Relaxed crystal structures

Ba3GeO (R-3), relaxed in r2SCAN:
{"group": "R-3", "cell": {"a": 7.456, "c": 21.089}, "sites": [["Ba", "18f", 0.3244, 0.0618, 0.2436], ["Ge", "6c", 0, 0, 0.369], ["O", "6c", 0, 0, 0.1665]]}

Cs3SbO (P-4m2), relaxed in r2SCAN:
{"group": "P-4m2", "cell": {"a": 9.319, "c": 9.393}, "sites": [["Cs", "8l", 0.2431, 0.2684, 0.2502], ["Cs", "1c", 0.5, 0.5, 0.5], ["Cs", "1d", 0, 0, 0.5], ["Cs", "2g", 0, 0.5, 0.9349], ["Sb", "1a", 0, 0, 0], ["Sb", "1b", 0.5, 0.5, 0], ["Sb", "2g", 0, 0.5, 0.5127], ["O", "4j", 0.1673, 0, 0.1136]]}

Cs3AsO (Cm), relaxed in r2SCAN:
{"group": "Cm", "cell": {"a": 12.214, "b": 11.992, "c": 9.834, "beta": 90.62}, "sites": [["Cs", "2a", 0, 0, 0], ["Cs", "2a", 0.001, 0, 0.3799], ["Cs", "2a", 0.2962, 0, 0.1783], ["Cs", "2a", 0.4741, 0, 0.4926], ["Cs", "2a", 0.4859, 0, 0.8897], ["Cs", "2a", 0.693, 0, 0.2093], ["Cs", "4b", 0.235, 0.2482, 0.4416], ["Cs", "4b", 0.2372, 0.2598, 0.9397], ["Cs", "4b", 0.4888, 0.3064, 0.6902], ["As", "2a", 0.2203, 0, 0.702], ["As", "2a", 0.7277, 0, 0.6776], ["As", "4b", 0.4905, 0.2319, 0.1917], ["O", "2a", 0.7955, 0, 0.5272], ["O", "2a", 0.8184, 0, 0.8101], ["O", "4b", 0.146, 0.385, 0.686]]}

K3SbO (P1), relaxed in r2SCAN:
{"group": "P1", "cell": {"a": 6.158, "b": 8.562, "c": 10.315, "alpha": 66.77, "beta": 73.86, "gamma": 90.39}, "sites": [["Sb", "1a", 0.99, 0.005, 0.02], ["Sb", "1a", 0.3489, 0.3401, 0.3796], ["Sb", "1a", 0.692, 0.6959, 0.7046], ["O", "1a", 0.1493, 0.9065, 0.1646], ["O", "1a", 0.6867, 0.9249, 0.1577], ["O", "1a", 0.0226, 0.2371, 1.0036], ["K", "1a", -0.0717, 0.5041, 0.0346], ["K", "1a", 0.3231, 0.8115, 0.3758], ["K", "1a", 0.7498, 0.1956, 0.6142], ["K", "1a", 0.8549, 0.0805, 0.3189], ["K", "1a", 0.8317, 0.632, 0.3598], ["K", "1a", 0.4568, 0.2172, 1.0601], ["K", "1a", 0.467, 0.7482, 0.0572], ["K", "1a", 0.1895, 0.4379, 0.7164], ["K", "1a", 0.2079, 0.9244, 0.677]]}

Na3SbO (P1), relaxed in r2SCAN:
{"group": "P1", "cell": {"a": 5.676, "b": 7.717, "c": 8.808, "alpha": 64.84, "beta": 74.51, "gamma": 90.14}, "sites": [["Sb", "1a", 0.995, 0.003, 0.009], ["Sb", "1a", 0.4392, 0.3154, 0.4212], ["Sb", "1a", 0.8058, 0.6443, 0.729], ["O", "1a", 0.1335, 0.7692, 0.1258], ["O", "1a", 0.6733, 0.9227, 0.187], ["O", "1a", 0.1278, 0.1803, 1.0792], ["Na", "1a", 1.0284, 0.4709, 0.1079], ["Na", "1a", 0.2852, 0.7697, 0.3519], ["Na", "1a", 0.87, 0.2353, 0.6293], ["Na", "1a", 0.8357, 0.043, 0.3668], ["Na", "1a", 0.7882, 0.6387, 0.3753], ["Na", "1a", 0.5112, 0.2217, 0.0995], ["Na", "1a", 0.5336, 0.7153, 0.0558], ["Na", "1a", 0.2955, 0.4166, 0.7577], ["Na", "1a", 0.299, 0.8862, 0.6918]]}

Na3SbO (P-1), relaxed in r2SCAN:
{"group": "P-1", "cell": {"a": 5.558, "b": 5.667, "c": 25.1, "alpha": 86.83, "beta": 98.36, "gamma": 119.22}, "sites": [["Na", "1a", 0, 0, 0], ["Na", "1b", 0, 0, 0.5], ["Na", "2i", 0.3199, 0.68, 0.0003], ["Na", "2i", 0.745, 0.0055, 0.1099], ["Na", "2i", 0.0812, 0.6805, 0.1092], ["Na", "2i", 0.472, 0.3139, 0.2223], ["Na", "2i", 0.6669, 0.5433, 0.3435], ["Na", "2i", 0.6412, 0.3338, 0.4616], ["Na", "2i", 0.1997, 0.7008, 0.2744], ["Na", "2i", 0.9743, 1.1285, 0.3637], ["Sb", "2i", 0.4055, 0.3409, 0.0995], ["Sb", "2i", 0.8178, 0.9826, 0.2398], ["Sb", "2i", 0.2981, 0.7154, 0.413], ["O", "2i", 0.3764, 0.0366, 0.0612], ["O", "2i", 0.0736, 0.3408, 0.0621], ["O", "2i", 0.6792, 0.6369, 0.0624]]}

K3BiO (P1), relaxed in r2SCAN:
{"group": "P1", "cell": {"a": 6.306, "b": 8.735, "c": 10.406, "alpha": 67.2, "beta": 74.08, "gamma": 90.65}, "sites": [["Bi", "1a", 0.99, 0.005, 0.017], ["Bi", "1a", 0.3629, 0.3431, 0.3884], ["Bi", "1a", 0.7099, 0.705, 0.711], ["O", "1a", 0.1487, 0.8991, 0.1717], ["O", "1a", 0.68, 0.9284, 0.1667], ["O", "1a", 0.0377, 0.2407, 0.0098], ["K", "1a", 0.9134, 0.4934, 0.0465], ["K", "1a", 0.3221, 0.8081, 0.3785], ["K", "1a", 0.7729, 0.205, 0.6111], ["K", "1a", 0.8575, 0.077, 0.3177], ["K", "1a", 0.8312, 0.6434, 0.3623], ["K", "1a", 0.4421, 0.2036, 0.0756], ["K", "1a", 0.4653, 0.7479, 0.0673], ["K", "1a", 0.208, 0.4434, 0.7287], ["K", "1a", 0.2297, 0.9277, 0.6761]]}

Ge3SiO (P3), relaxed in r2SCAN:
{"group": "P3", "cell": {"a": 6.964, "c": 21.095}, "sites": [["O", "3d", 0.2649, 0.2644, 0], ["O", "3d", 0.4644, 0.0983, 0.0618], ["O", "3d", 0.0985, 0.4643, 0.9386], ["Si", "3d", 0.4042, 0.2962, 0.0646], ["Si", "3d", 0.2965, 0.4044, 0.9356], ["Si", "3d", 0.3347, 0.3331, 0.519], ["Ge", "3d", 0.3223, 0.3219, 0.1727], ["Ge", "1a", 0, 0, 0.2156], ["Ge", "1b", "1/3", "2/3", 0.2059], ["Ge", "1c", "2/3", "1/3", 0.2125], ["Ge", "1a", 0, 0, 0.3304], ["Ge", "1b", "1/3", "2/3", 0.324], ["Ge", "1c", "2/3", "1/3", 0.3283], ["Ge", "3d", 0.334, -0.0022, 0.3661], ["Ge", "3d", 0.3331, -0.0016, 0.4828], ["Ge", "3d", 0.3362, 0.334, 0.6327], ["Ge", "1a", 0, 0, 0.669], ["Ge", "1b", "1/3", "2/3", 0.671], ["Ge", "1c", "2/3", "1/3", 0.6752], ["Ge", "1a", 0, 0, 0.7846], ["Ge", "1b", "1/3", "2/3", 0.7876], ["Ge", "1c", "2/3", "1/3", 0.7942], ["Ge", "3d", 0.322, 0.3222, 0.8276]]}

GeSi3O (P3), relaxed in r2SCAN:
{"group": "P3", "cell": {"a": 6.805, "c": 20.773}, "sites": [["O", "3d", 0.2592, 0.2588, 0], ["O", "3d", 0.4602, 0.0914, 0.0639], ["O", "3d", 0.0916, 0.4601, 0.9365], ["Si", "3d", 0.3978, 0.2935, 0.0664], ["Si", "3d", 0.2938, 0.398, 0.9337], ["Si", "3d", 0.3218, 0.3223, 0.175], ["Si", "1a", 0, 0, 0.2155], ["Si", "1b", "1/3", "2/3", 0.2064], ["Si", "1c", "2/3", "1/3", 0.212], ["Si", "1a", 0, 0, 0.3277], ["Si", "1b", "1/3", "2/3", 0.3218], ["Si", "1c", "2/3", "1/3", 0.3254], ["Si", "3d", 0.334, -0.0017, 0.3611], ["Ge", "3d", 0.3331, -0.0017, 0.4767], ["Ge", "3d", 0.3347, 0.333, 0.5177], ["Ge", "3d", 0.336, 0.3342, 0.6356], ["Si", "1a", 0, 0, 0.6715], ["Si", "1b", "1/3", "2/3", 0.6739], ["Si", "1c", "2/3", "1/3", 0.6775], ["Si", "1a", 0, 0, 0.7844], ["Si", "1b", "1/3", "2/3", 0.7879], ["Si", "1c", "2/3", "1/3", 0.7937], ["Si", "3d", 0.3223, 0.3217, 0.8253]]}
